Relaxed structures from a DFT study of interstitial F in amorphous InGaZnO4

They can include metastable forms and reference structures, such as a clean host or a free molecule. Learned potentials proposed many of the starting structures, and made any amorphous part.

A periodic cell (FGa24In24O96Zn24, charge -1), relaxed in r2SCAN:
169
Lattice="12.747 0 0 0 12.747 0 0 0 12.747" pbc="T T T"
O 2.997 4.277 0.003
O 6.846 2.89 0.082
O 3.672 7.113 0.082
In 9.088 1.605 0.159
O 10.567 6.889 0.161
In 7.054 10.154 0.164
O 9.883 3.516 0.264
O 8.279 12.149 0.268
O 6.685 5.694 0.356
Zn 5.093 2.067 0.452
O 11.054 0.295 0.579
O 5.95 8.342 0.559
Ga 10.155 11.344 0.61
In 3.294 11.69 0.626
O 9.051 9.524 0.677
O 12.022 10.536 1.203
O 1.398 12.62 1.153
In 0.06 3.969 1.302
Zn 3.853 8.785 1.254
O 3.856 0.883 1.416
O 1.156 5.817 1.37
F 0.668 8.383 1.561
Zn 6.785 4.125 1.71
Zn 6.981 7.104 1.659
Zn 3.434 4.08 1.858
Ga 10.449 6.939 1.966
Zn 9.969 3.92 2.111
Zn 12.294 12.398 2.135
O 8.372 1.673 2.171
O 5.126 3.216 2.197
Ga 2.101 1.222 2.301
O 1.771 3.074 2.303
O 11.533 2.748 2.417
O 7.025 10.332 2.37
O 3.853 10.502 2.399
In 7.815 12.445 2.427
O 9.653 11.412 2.522
O 11.279 5.409 2.559
O 8.634 7.196 2.599
In 8.975 9.335 2.841
Ga 12.405 9.566 2.848
O 8.265 4.361 2.949
O 3.455 7.83 2.93
O 10.962 8.432 2.915
In 1.515 6.972 3.055
Zn 5.059 1.562 3.218
O 6.221 6.227 3.279
Ga 5.461 10.661 3.294
O 0.537 0.905 3.439
O 3.118 5.213 3.49
O 5.912 12.482 3.533
Ga 4.475 6.5 3.727
O 12.031 11.138 3.815
O 3.206 1.521 3.938
O 1.095 8.938 4.017
Ga 11.905 2.177 4.125
In 8.414 2.492 4.145
Zn 2.948 9.711 4.13
Ga 7.982 5.892 4.155
In 2.317 3.48 4.538
O 8.361 0.241 4.565
In 10.098 11.703 4.61
In 11.406 5.285 4.676
O 5.082 9.585 4.716
O 10.242 3.345 4.818
O 0.482 6.358 4.788
O 8.969 9.826 4.843
Zn 0.435 12.309 4.841
O 6.442 2.034 4.85
O 0.258 3.485 5.002
O 9.652 6.385 4.959
O 2.356 11.521 4.998
O 11.202 0.787 5.111
Ga 6.638 0.202 5.372
Ga 3.217 0.361 5.377
O 7.571 4.566 5.528
O 4.424 6.981 5.489
O 3.964 3.603 5.837
Zn 5.87 3.607 5.841
O 7.347 7.274 5.854
Ga 5.739 8.272 5.857
In 0.565 8.015 6.043
O 4.849 12.628 6.013
In 9.464 8.188 6.077
O 11.499 8.959 6.133
O 2.224 1.337 6.572
Zn 3.741 5.552 6.559
Zn 9.613 3.864 6.654
O 2.226 9.115 6.706
O 10.126 11.689 6.731
O 11.434 4.954 6.837
Zn 1.843 10.946 6.837
O 0.17 12.055 6.765
Ga 0.209 3.857 6.992
O 1.934 4.565 6.992
Ga 7.308 5.732 7.082
Zn 11.714 10.56 7.106
O 7.121 12.226 7.086
In 10.882 0.869 7.266
O 5.606 5.002 7.36
O 9.286 2.124 7.546
O 12.53 2.161 7.561
O 5.524 8.883 7.563
Ga 8.595 11.339 7.703
In 3.205 2.853 7.795
O 8.399 9.5 7.811
Ga 1.031 0.651 7.961
O 10.129 7.253 7.974
In 5.215 12.347 8.04
O 8.644 4.797 8.06
O 3.407 6.839 8.221
O 0.334 7.208 8.223
In 3.599 8.939 8.3
O 4.821 1.656 8.352
Ga 11.585 6.027 8.431
O 2.152 11.931 8.483
O 7.031 6.826 8.767
O 0.133 4.509 8.94
Zn 9.972 9.011 8.915
In 1.81 5.728 9.037
O 11.638 10.01 8.996
O 11.948 0.339 9.182
O 1.842 1.887 9.215
In 5.101 5.977 9.163
O 4.592 10.723 9.204
O 3.46 4.369 9.327
In 6.83 8.899 9.297
O 9.381 11.761 9.305
In 8.781 2.791 9.461
In 8.92 6.309 9.589
Zn 0.244 8.661 9.594
O 2.122 9.367 9.809
In 12.623 2.566 9.934
Ga 5.638 1.853 10
O 6.775 3.245 9.96
Ga 11.25 11.569 10.046
O 6.154 0.081 10.058
O 10.697 3.165 10.192
O 10.963 6.032 10.229
Ga 1.991 11.229 10.18
O 8.851 8.291 10.389
O 5.007 7.891 10.491
Zn 8.132 12.2 10.74
O 6.922 10.413 10.774
O 8.699 1.284 10.931
Ga 5.169 11.426 10.856
Zn 2.54 1.34 11.005
O 8.652 4.817 11.01
O 1.69 6.6 11.022
Zn 3.866 3.965 11.131
O 5.406 5.259 11.08
O 0.385 11.424 11.115
O 3.229 12.196 11.18
O 4.356 2.091 11.338
Zn 3.002 8.35 11.294
O 12.34 8.488 11.429
Ga 10.516 4.445 11.529
Ga 6.99 4.297 11.632
O 10.441 10.824 11.555
O 0.802 1.88 11.706
Zn 12.32 6.554 11.769
In 10.242 8.697 11.904
Ga 5.422 6.886 12.142
O 12.31 4.634 12.155
Zn 0.046 0.259 12.346
Zn 0.518 9.867 12.573
Ga 2.252 5.927 12.655
O 2.544 9.741 12.683
O 5.263 11.275 12.678

A periodic cell (FGa24In24O96Zn24, charge -1), relaxed in HSE06:
169
Lattice="12.747 0 0 0 12.747 0 0 0 12.747" pbc="T T T"
O 3.024 4.293 0.003
O 6.818 2.905 0.071
O 3.67 7.113 0.07
In 9.142 1.579 0.173
O 10.562 6.917 0.167
In 7.043 10.152 0.162
O 9.863 3.506 0.268
O 6.671 5.7 0.349
O 8.277 12.136 0.274
Zn 5.069 2.077 0.442
O 11.051 0.287 0.58
O 5.948 8.343 0.558
Ga 10.149 11.335 0.609
In 3.296 11.686 0.621
O 9.04 9.528 0.671
O 1.403 12.625 1.148
O 12.024 10.535 1.209
In 0.058 4.004 1.344
Zn 3.861 8.779 1.254
O 3.852 0.87 1.421
O 1.193 5.809 1.399
F 0.643 8.362 1.577
Zn 6.776 4.113 1.694
Zn 6.973 7.095 1.66
Zn 3.424 4.086 1.869
Ga 10.44 6.955 1.967
Zn 9.964 3.936 2.106
Zn 12.301 12.387 2.131
O 8.379 1.655 2.159
O 5.115 3.207 2.193
Ga 2.1 1.225 2.297
O 1.767 3.072 2.305
O 11.537 2.773 2.43
O 7.027 10.336 2.366
O 3.87 10.502 2.398
In 7.822 12.437 2.422
O 9.651 11.408 2.522
O 11.264 5.426 2.57
O 8.629 7.209 2.594
In 8.97 9.34 2.836
O 8.25 4.352 2.95
O 3.448 7.818 2.932
O 10.948 8.444 2.913
Ga 12.395 9.564 2.852
In 1.514 6.98 3.07
Zn 5.052 1.553 3.21
O 6.218 6.244 3.295
Ga 5.472 10.661 3.3
O 0.536 0.903 3.432
O 3.126 5.205 3.518
O 5.927 12.48 3.532
Ga 4.472 6.503 3.744
O 12.024 11.137 3.817
O 3.203 1.526 3.943
O 1.095 8.944 4.016
Ga 11.918 2.179 4.123
In 8.425 2.479 4.12
Zn 2.943 9.728 4.103
Ga 7.974 5.884 4.154
O 8.368 0.239 4.551
In 2.331 3.478 4.553
In 10.097 11.703 4.605
In 11.388 5.29 4.682
O 5.097 9.587 4.72
O 6.47 2.04 4.848
O 10.224 3.351 4.819
O 0.454 6.38 4.782
O 8.99 9.822 4.834
Zn 0.442 12.304 4.829
O 9.641 6.392 4.95
O 0.274 3.481 4.998
O 2.37 11.53 5
O 11.195 0.796 5.101
Ga 6.65 0.212 5.364
Ga 3.23 0.367 5.38
O 7.557 4.59 5.535
O 4.426 6.986 5.5
Zn 5.878 3.611 5.843
O 3.97 3.594 5.855
O 7.349 7.293 5.878
Ga 5.738 8.277 5.872
In 0.556 8.021 6.045
O 4.863 12.646 6.014
In 9.467 8.185 6.066
O 11.498 8.954 6.15
O 2.238 1.332 6.575
Zn 3.748 5.553 6.579
Zn 9.601 3.864 6.662
O 2.193 9.114 6.742
O 10.12 11.705 6.724
O 0.17 12.056 6.748
O 11.441 4.948 6.829
Zn 1.847 10.954 6.83
Ga 0.216 3.857 6.987
O 1.938 4.557 6.988
Ga 7.307 5.747 7.089
Zn 11.701 10.571 7.106
O 7.131 12.235 7.078
In 10.89 0.874 7.247
O 5.606 5.025 7.375
O 12.534 2.157 7.549
O 9.312 2.128 7.575
O 5.512 8.869 7.584
Ga 8.599 11.344 7.703
In 3.208 2.851 7.801
O 8.397 9.51 7.811
Ga 1.032 0.647 7.946
O 10.128 7.243 7.963
In 5.24 12.363 8.034
O 8.64 4.811 8.058
O 3.397 6.845 8.246
O 0.332 7.196 8.227
In 3.591 8.94 8.304
O 4.82 1.653 8.365
Ga 11.586 6.022 8.422
O 2.119 11.923 8.488
O 7.039 6.832 8.787
O 0.139 4.498 8.93
Zn 9.973 8.996 8.9
In 1.806 5.721 9.043
O 11.632 10.01 8.989
O 11.934 0.332 9.161
O 1.84 1.886 9.191
In 5.101 6.003 9.165
O 4.58 10.753 9.177
O 3.452 4.375 9.322
In 6.847 8.891 9.291
O 9.373 11.757 9.307
In 8.805 2.761 9.486
In 8.929 6.299 9.588
Zn 0.244 8.664 9.589
O 2.13 9.367 9.817
In 12.621 2.547 9.903
Ga 5.645 1.848 10.005
O 6.808 3.214 9.964
Ga 11.24 11.564 10.035
O 6.159 0.077 10.062
O 10.71 3.151 10.21
O 10.966 6.01 10.216
Ga 1.984 11.227 10.18
O 8.871 8.279 10.383
O 5.008 7.886 10.496
Zn 8.132 12.2 10.748
O 6.908 10.392 10.768
Ga 5.167 11.417 10.838
Zn 2.54 1.332 10.976
O 8.722 1.274 10.96
O 8.662 4.821 11.014
O 1.672 6.581 11.032
Zn 3.885 3.977 11.125
O 5.428 5.26 11.058
O 0.38 11.422 11.109
O 3.222 12.187 11.179
O 4.351 2.095 11.322
Zn 2.999 8.35 11.302
O 12.324 8.493 11.419
Ga 10.519 4.428 11.54
Ga 7 4.294 11.621
O 10.446 10.824 11.557
O 0.794 1.865 11.66
Zn 12.299 6.558 11.758
In 10.233 8.705 11.903
Ga 5.422 6.885 12.138
O 12.286 4.649 12.208
Zn 0.052 0.258 12.34
Zn 0.506 9.869 12.565
Ga 2.253 5.923 12.658
O 2.538 9.743 12.698
O 5.253 11.26 12.658
